Relaxed point defects in As2Se3 (C2/m)

Each is one defect in a periodic cell, named by the atoms that it adds and removes. Nearby atoms may have rearranged, and its site needn't be the most stable one. Unless it was free, the lattice is the bulk crystal's, which may come from another functional.

One Se vacancy (As20Se29, charge +2), loosely relaxed in r2SCAN+rVV10:
49
Lattice="-0.8079 0 9.4681 6.8394 -9.3342 0.016 6.8394 9.3342 0.016" pbc="T T T"
Se 5.022 -5.623 0.288
Se 5.024 5.627 0.293
Se 5.042 -1.902 0.357
Se 11.857 0.002 0.382
Se 5.045 1.903 0.358
As 9.522 -3.657 1.226
As 9.518 3.66 1.221
As 2.722 -1.883 1.316
As 2.72 1.886 1.315
As 9.518 0.001 1.402
Se 7.101 -7.428 2.775
Se 7.123 -3.782 2.776
Se 7.081 0 2.751
Se 7.124 3.782 2.777
Se 7.098 7.426 2.777
Se 10.289 -1.848 3.204
Se 3.44 0 3.178
Se 10.289 1.848 3.204
Se 3.536 -3.76 3.329
Se 3.535 3.757 3.331
As 8.067 -1.86 4.115
As 1.227 -0.003 4.116
As 8.069 1.86 4.116
As 8.014 -5.603 4.183
As 8.017 5.603 4.185
As 4.538 -2.188 5.064
As 4.539 2.188 5.064
As 4.793 -5.748 5.418
As 4.794 5.748 5.416
As 11.708 -0.001 5.484
Se 9.4 -3.691 6.336
Se 2.508 -1.906 6.272
Se 9.454 0 6.331
Se 2.51 1.908 6.277
Se 9.397 3.689 6.335
Se 5.733 -3.788 6.57
Se 5.734 3.788 6.567
Se 5.777 -7.508 6.891
Se 5.778 7.507 6.892
As 3.331 -3.781 8.12
As 3.331 3.778 8.123
As 10.205 -1.82 8.213
As 10.203 1.819 8.212
As 3.58 0.002 8.28
Se 1.273 -0.001 9.069
Se 7.87 -5.587 9.161
Se 7.818 -1.878 9.203
Se 7.817 1.874 9.201
Se 7.869 5.587 9.162

One Se vacancy (As20Se29, charge -2), loosely relaxed in r2SCAN+rVV10:
49
Lattice="-0.8079 0 9.4681 6.8394 -9.3342 0.016 6.8394 9.3342 0.016" pbc="T T T"
Se 4.993 -5.601 0.311
Se 5.107 -1.818 0.251
Se 11.726 -0.045 0.348
Se 4.879 5.552 0.286
Se 4.991 1.89 0.359
As 2.577 -1.866 1.101
As 9.355 -3.824 1.35
As 9.413 0.044 1.286
As 2.605 1.701 1.3
As 9.543 3.899 1.25
Se 6.987 3.81 2.747
Se 7.065 7.418 2.711
Se 7.049 -7.571 2.824
Se 6.997 -3.764 2.776
Se 6.965 0.048 2.777
Se 3.442 -3.796 3.103
Se 10.181 -1.858 3.144
Se 10.191 1.857 3.146
Se 3.467 -0.03 3.172
Se 3.388 3.76 3.181
As 8.055 5.602 4.03
As 7.988 -1.886 4.09
As 1.277 -0.048 4.122
As 7.989 1.899 4.065
As 8.064 -5.668 4.191
As 4.649 1.745 5.275
As 11.619 -0.103 5.416
As 4.727 5.501 5.416
As 5.082 -5.665 5.503
Se 3.539 -1.727 5.999
Se 2.421 1.846 6.149
Se 9.618 3.753 6.244
Se 9.329 -3.753 6.255
Se 9.381 -0.006 6.258
As 5.479 -0.345 6.545
Se 5.656 3.601 6.749
Se 5.825 -7.673 6.789
Se 5.713 7.368 6.781
Se 6.035 -4.026 6.958
As 3.726 -3.661 7.972
As 3.562 -0.081 8.077
As 10.039 -1.915 8.206
As 10.101 1.874 8.15
As 3.254 3.657 8.224
Se 7.79 1.882 9.041
Se 7.881 5.661 9.06
Se 7.722 -5.728 9.228
Se 7.724 -1.886 9.166
Se 0.793 -0.026 9.253

One As vacancy (As19Se30, charge -3), relaxed in r2SCAN+rVV10:
49
Lattice="-0.8079 0 9.4681 6.8394 -9.3342 0.016 6.8394 9.3342 0.016" pbc="T T T"
Se 5.056 -5.524 0.302
Se 4.993 -1.85 0.327
Se 11.993 0 0.299
Se 4.991 1.853 0.325
Se 5.056 5.526 0.299
As 9.536 -3.792 1.202
As 9.537 3.794 1.207
As 9.677 0 1.313
As 2.53 -1.734 1.642
As 2.53 1.732 1.645
Se 7.031 -7.348 2.738
Se 7.095 -3.612 2.69
Se 7.193 0.001 2.677
Se 7.093 3.613 2.69
Se 7.03 7.348 2.737
Se 3.386 -3.736 3.239
Se 10.4 -1.871 3.221
Se 3.313 0 3.193
Se 10.4 1.871 3.224
Se 3.386 3.733 3.239
As 7.918 -5.595 4.05
As 8.151 -1.852 4.053
As 8.15 1.852 4.053
As 7.917 5.595 4.05
As 11.675 0.003 5.347
As 4.839 -5.569 5.377
As 4.74 -1.854 5.402
As 4.735 1.854 5.4
As 4.838 5.569 5.375
Se 9.469 -3.701 6.275
Se 2.507 -1.868 6.291
Se 9.503 0.002 6.327
Se 2.503 1.867 6.293
Se 9.47 3.704 6.28
Se 5.858 -7.442 6.704
Se 5.803 -3.653 6.711
Se 5.761 0.002 6.718
Se 5.801 3.654 6.707
Se 5.856 7.443 6.703
As 3.276 -3.592 8.17
As 10.302 -1.917 8.163
As 10.299 1.916 8.164
As 3.273 3.59 8.169
As 3.267 -0.002 8.368
Se 7.837 -5.544 9.12
Se 7.961 1.825 9.15
Se 7.838 5.543 9.123
Se 7.96 -1.825 9.152
Se 0.919 -0.002 9.306

One interstitial Se atom (As20Se31, charge -2), relaxed in r2SCAN+rVV10:
51
Lattice="-0.8079 0 9.4681 6.8394 -9.3342 0.016 6.8394 9.3342 0.016" pbc="T T T"
Se 5.014 -5.572 0.181
Se 5.035 1.81 0.192
Se 11.882 0.021 0.334
Se 4.919 5.617 0.297
As 9.12 -3.643 0.952
As 2.56 -1.894 1.142
As 2.799 1.85 1.398
As 9.546 3.577 1.408
Se 6.591 -3.166 1.45
As 9.611 0.097 1.505
Se 7.047 3.677 2.626
Se 7.165 7.461 2.676
Se 7.279 -7.39 2.919
Se 7.089 -0.148 2.866
Se 10.425 1.876 2.984
Se 3.458 -3.819 3.137
Se 3.586 -0.01 3.104
Se 3.722 3.716 3.185
Se 10.352 -1.872 3.264
Se 7.089 -3.945 3.613
As 8.077 5.548 4.011
As 1.404 -0.017 4.118
As 7.482 1.85 4.247
As 8.513 -5.839 4.458
As 8.304 -1.729 4.492
As 5.089 1.896 5.097
As 11.594 0.025 5.306
As 4.953 5.616 5.267
As 4.682 -5.621 5.414
As 4.811 -1.917 5.358
Se 2.534 -1.889 6.091
Se 9.597 -3.701 6.242
Se 9.38 0.039 6.29
Se 2.324 1.851 6.339
Se 9.28 3.677 6.281
Se 5.973 7.575 6.496
Se 5.875 3.695 6.626
Se 5.671 -7.483 6.738
Se 5.723 -0.014 6.689
Se 5.665 -3.781 6.809
As 3.177 0.101 7.942
As 3.19 -3.782 8.108
As 3.366 3.69 8.082
As 10.369 -1.891 8.208
As 10.114 1.857 8.188
Se 7.982 -1.871 8.822
Se 7.865 -5.636 9.047
Se 7.707 5.675 9.143
Se 7.797 1.789 9.227
Se 0.904 0.056 9.252
Se 4.145 -1.754 9.433

One interstitial As atom (As21Se30, charge +5), loosely relaxed in r2SCAN+rVV10:
51
Lattice="-0.8079 0 9.4681 6.8394 -9.3342 0.016 6.8394 9.3342 0.016" pbc="T T T"
Se 5.005 -5.542 0.25
Se 4.949 -1.865 0.257
Se 4.996 1.814 0.256
Se 11.92 0.154 0.438
Se 5.088 5.451 0.428
As 9.448 -3.817 1.205
As 9.45 0.081 1.198
As 2.633 -1.866 1.284
As 2.694 1.826 1.341
As 9.541 3.771 1.356
As 12.127 -1.865 1.731
Se 7.011 -3.709 2.444
Se 7.014 -0.024 2.446
Se 7.098 -7.43 2.802
Se 7.108 3.692 2.806
Se 3.343 3.839 3.144
Se 3.544 -3.816 3.2
Se 3.534 0.078 3.193
Se 10.191 1.755 3.171
Se 7.139 7.461 3.18
Se 10.2 -1.87 3.35
As 7.704 -1.867 3.838
As 7.943 -5.492 4.021
As 7.952 1.753 4.023
As 1.427 0.265 4.279
As 8.276 5.327 4.304
As 4.924 -5.622 5.411
As 4.813 -1.865 5.388
As 4.932 1.892 5.423
As 11.771 -0.002 5.47
As 4.937 5.602 5.461
Se 2.571 -1.862 6.236
Se 2.598 2.007 6.232
Se 9.433 3.596 6.25
Se 9.499 -3.661 6.384
Se 9.501 -0.069 6.387
Se 5.842 -7.439 6.833
Se 5.751 -3.739 6.791
Se 5.75 0.005 6.802
Se 5.848 3.708 6.842
Se 5.84 7.469 6.818
As 10.066 -1.867 8.013
As 10.169 1.995 8.097
As 3.32 3.604 8.085
As 3.307 -3.709 8.15
As 3.305 -0.027 8.151
Se 7.8 -1.865 9.012
Se 7.854 -5.591 9.15
Se 0.96 -0.022 9.226
Se 7.858 1.86 9.15
Se 7.804 5.606 9.243

One interstitial As atom (As21Se30, charge +3), loosely relaxed in r2SCAN+rVV10:
51
Lattice="-0.8079 0 9.4681 6.8394 -9.3342 0.016 6.8394 9.3342 0.016" pbc="T T T"
Se 4.992 -5.52 0.21
Se 4.993 1.789 0.208
Se 11.874 0.02 0.348
Se 5.035 5.582 0.332
As 2.526 -1.864 1.24
As 2.64 1.786 1.236
As 9.479 3.817 1.252
As 9.587 -3.842 1.492
As 9.586 0.109 1.49
As 6.719 -1.869 1.635
Se 7.061 7.467 2.56
Se 7.151 -7.453 2.741
Se 7.151 3.72 2.741
Se 7.205 -3.817 3.063
Se 3.438 -3.707 3.09
Se 3.438 -0.027 3.089
Se 7.202 0.081 3.06
Se 10.458 -1.867 3.238
Se 10.481 1.945 3.183
Se 3.644 3.653 3.166
As 1.196 -0.051 3.983
As 8.036 5.652 4
As 8.335 -5.83 4.258
As 8.332 2.096 4.257
As 8.426 -1.869 4.501
As 4.82 -5.56 5.35
As 4.725 -1.868 5.305
As 4.822 1.827 5.349
As 11.668 0.084 5.383
As 4.831 5.517 5.366
Se 2.475 -1.867 6.151
Se 2.502 1.861 6.174
Se 9.34 3.739 6.191
Se 9.447 -3.761 6.251
Se 9.446 0.029 6.253
Se 5.788 -7.396 6.709
Se 5.671 -0.036 6.75
Se 5.791 3.663 6.708
Se 5.67 -3.697 6.751
Se 5.655 7.467 6.908
As 3.192 -3.783 7.974
As 3.192 0.047 7.97
As 10.357 -1.868 8.191
As 3.349 3.689 8.243
As 10.187 1.909 8.26
Se 0.884 0.044 9.117
Se 7.723 5.556 9.134
Se 7.872 -5.57 9.217
Se 7.871 1.834 9.219
Se 4.051 -1.864 9.43
Se 7.662 -1.869 9.469

One interstitial As atom (As21Se30, charge +4, atomic moments summing to 0.7 μB), loosely relaxed in r2SCAN+rVV10:
51
Lattice="-0.8079 0 9.4681 6.8394 -9.3342 0.016 6.8394 9.3342 0.016" pbc="T T T"
Se 5.015 -5.568 0.275
Se 4.979 -1.865 0.307
Se 11.855 0.119 0.347
Se 5.006 1.838 0.283
Se 5.021 5.487 0.34
As 9.421 -3.817 1.177
As 9.422 0.078 1.166
As 2.661 -1.867 1.317
As 2.701 1.837 1.375
As 9.549 3.762 1.39
As 12.159 -1.862 1.685
Se 6.984 -3.724 2.469
Se 6.99 -0.008 2.47
Se 7.099 -7.48 2.8
Se 7.11 3.742 2.803
Se 3.581 -3.813 3.223
Se 3.572 0.077 3.216
Se 10.2 1.768 3.184
Se 3.352 3.828 3.16
Se 7.198 7.459 3.236
Se 10.195 -1.87 3.278
As 7.726 -1.867 3.83
As 7.944 -5.524 4.009
As 7.954 1.787 4.014
As 1.45 0.212 4.301
As 8.297 5.379 4.324
As 4.911 -5.611 5.416
As 4.83 -1.865 5.41
As 4.92 1.88 5.429
As 4.91 5.601 5.443
As 11.743 -0.001 5.452
Se 9.46 -3.69 6.317
Se 2.598 -1.862 6.27
Se 9.459 -0.043 6.318
Se 2.594 1.973 6.269
Se 9.428 3.63 6.286
Se 5.827 -7.456 6.815
Se 5.778 -3.746 6.798
Se 5.778 0.011 6.808
Se 5.834 3.724 6.824
Se 5.826 7.469 6.806
As 10.044 -1.867 7.946
As 10.152 1.998 8.092
As 3.305 3.601 8.082
As 3.335 -3.714 8.193
As 3.332 -0.023 8.193
Se 7.793 -1.867 9.004
Se 7.833 -5.64 9.144
Se 7.837 1.91 9.146
Se 0.988 -0.03 9.247
Se 7.831 5.616 9.264

One interstitial As atom (As21Se30, charge +2, atomic moments summing to 0.6 μB), loosely relaxed in r2SCAN+rVV10:
51
Lattice="-0.8079 0 9.4681 6.8394 -9.3342 0.016 6.8394 9.3342 0.016" pbc="T T T"
Se 4.989 1.799 0.236
Se 5.002 -5.522 0.25
Se 11.906 0.015 0.336
Se 5.081 5.58 0.318
As 2.515 -1.857 1.27
As 2.648 1.819 1.28
As 9.498 3.791 1.292
As 6.647 -1.955 1.421
As 9.607 -3.808 1.471
As 9.566 0.055 1.457
Se 7.07 7.467 2.579
Se 7.142 -7.419 2.773
Se 7.138 3.696 2.751
Se 7.218 0.053 2.944
Se 7.256 -3.859 3.018
Se 3.432 -3.702 3.108
Se 3.427 -0.027 3.115
Se 10.422 -1.866 3.238
Se 10.453 1.921 3.234
Se 3.654 3.675 3.193
As 1.191 -0.017 4.006
As 8.036 5.621 4.016
As 8.33 -5.764 4.305
As 8.265 2.02 4.265
As 8.308 -1.877 4.375
As 4.733 -1.866 5.346
As 4.805 -5.561 5.36
As 11.639 0.118 5.358
As 4.821 1.831 5.361
As 4.819 5.507 5.354
Se 2.485 -1.87 6.185
Se 2.498 1.868 6.196
Se 9.342 3.733 6.232
Se 9.453 -3.757 6.262
Se 9.444 0.033 6.277
Se 5.801 -7.39 6.706
Se 5.801 3.657 6.716
Se 5.686 -3.695 6.771
Se 5.672 -0.026 6.775
Se 5.675 7.472 6.861
As 3.203 -3.838 7.99
As 3.17 0.116 7.977
As 10.396 -1.856 8.18
As 3.353 3.72 8.24
As 10.189 1.885 8.256
Se 0.879 0.065 9.148
Se 7.879 -5.558 9.223
Se 7.877 1.831 9.218
Se 7.742 5.545 9.16
Se 7.76 -1.864 9.365
Se 4.051 -1.81 9.421

Se in place of one As atom (As19Se31, charge +1), relaxed in r2SCAN+rVV10:
50
Lattice="-0.8079 0 9.4681 6.8394 -9.3342 0.016 6.8394 9.3342 0.016" pbc="T T T"
Se 5.011 -5.616 0.321
Se 5.02 -1.882 0.276
Se 11.822 0.007 0.343
Se 5.021 1.889 0.275
Se 5.012 5.623 0.317
As 2.714 -1.885 1.25
As 2.715 1.895 1.245
As 9.524 -3.712 1.349
As 9.494 0.005 1.304
As 9.523 3.718 1.346
Se 7.029 0.002 2.727
Se 7.072 3.752 2.744
Se 7.101 -7.449 2.762
Se 7.079 -3.747 2.752
Se 7.095 7.453 2.751
Se 3.598 0.003 3.145
Se 3.47 -3.742 3.191
Se 10.25 -1.852 3.22
Se 10.245 1.86 3.216
Se 3.478 3.747 3.192
Se 1.361 0.007 3.925
As 8.121 -5.56 4.137
As 8.013 -1.857 4.092
As 8.007 1.865 4.088
As 8.106 5.57 4.124
As 4.812 -5.616 5.423
As 11.63 0.004 5.431
As 4.84 1.879 5.448
As 4.805 5.622 5.415
As 4.842 -1.873 5.45
Se 9.403 -3.72 6.299
Se 2.59 -1.865 6.275
Se 9.399 0.005 6.305
Se 2.588 1.869 6.271
Se 9.408 3.726 6.3
Se 5.778 -7.476 6.784
Se 5.79 -3.752 6.802
Se 5.806 0.002 6.813
Se 5.785 3.757 6.799
Se 5.777 7.481 6.778
As 3.346 -0.001 8.13
As 3.344 -3.768 8.16
As 10.162 -1.852 8.196
As 10.163 1.863 8.187
As 3.345 3.771 8.161
Se 1.016 0.004 9.149
Se 7.846 -5.614 9.198
Se 7.826 -1.88 9.189
Se 7.829 1.88 9.188
Se 7.846 5.62 9.195

As in place of one Se atom (As21Se29, charge -1), relaxed in r2SCAN+rVV10:
50
Lattice="-0.8079 0 9.4681 6.8394 -9.3342 0.016 6.8394 9.3342 0.016" pbc="T T T"
Se 4.998 -5.575 0.315
Se 5.024 -1.84 0.289
Se 11.822 0 0.343
Se 5.022 1.84 0.288
Se 4.998 5.575 0.316
As 2.63 -1.765 1.235
As 2.628 1.764 1.236
As 9.488 0 1.29
As 9.528 -3.806 1.364
As 9.528 3.803 1.365
Se 7.062 -3.766 2.734
Se 7.026 0 2.689
Se 7.063 3.763 2.734
Se 7.045 -7.472 2.768
Se 7.049 7.468 2.769
Se 3.428 -0.002 3.147
Se 3.458 -3.731 3.174
Se 10.241 -1.874 3.213
Se 10.241 1.868 3.214
Se 3.457 3.727 3.172
As 7.99 -1.878 4.048
As 7.99 1.875 4.049
As 8.099 -5.64 4.11
As 1.209 -0.001 4.074
As 8.101 5.635 4.112
As 4.834 -5.6 5.399
As 11.615 -0.002 5.401
As 4.835 5.596 5.401
As 4.98 -1.837 5.505
As 4.981 1.835 5.506
Se 2.667 -1.875 6.203
Se 2.668 1.875 6.203
Se 9.436 -3.733 6.296
Se 9.393 -0.001 6.31
Se 9.437 3.731 6.297
Se 5.782 -7.481 6.744
Se 5.784 7.477 6.744
Se 5.831 -3.776 6.81
Se 5.831 3.773 6.811
As 5.854 -0.002 7.011
As 3.312 -3.717 8.137
As 3.595 -0.003 8.125
As 3.311 3.712 8.135
As 10.143 -1.877 8.201
As 10.145 1.871 8.203
Se 7.838 -5.622 9.138
Se 7.838 5.615 9.141
Se 7.827 -1.885 9.186
Se 0.92 -0.003 9.191
Se 7.828 1.881 9.187
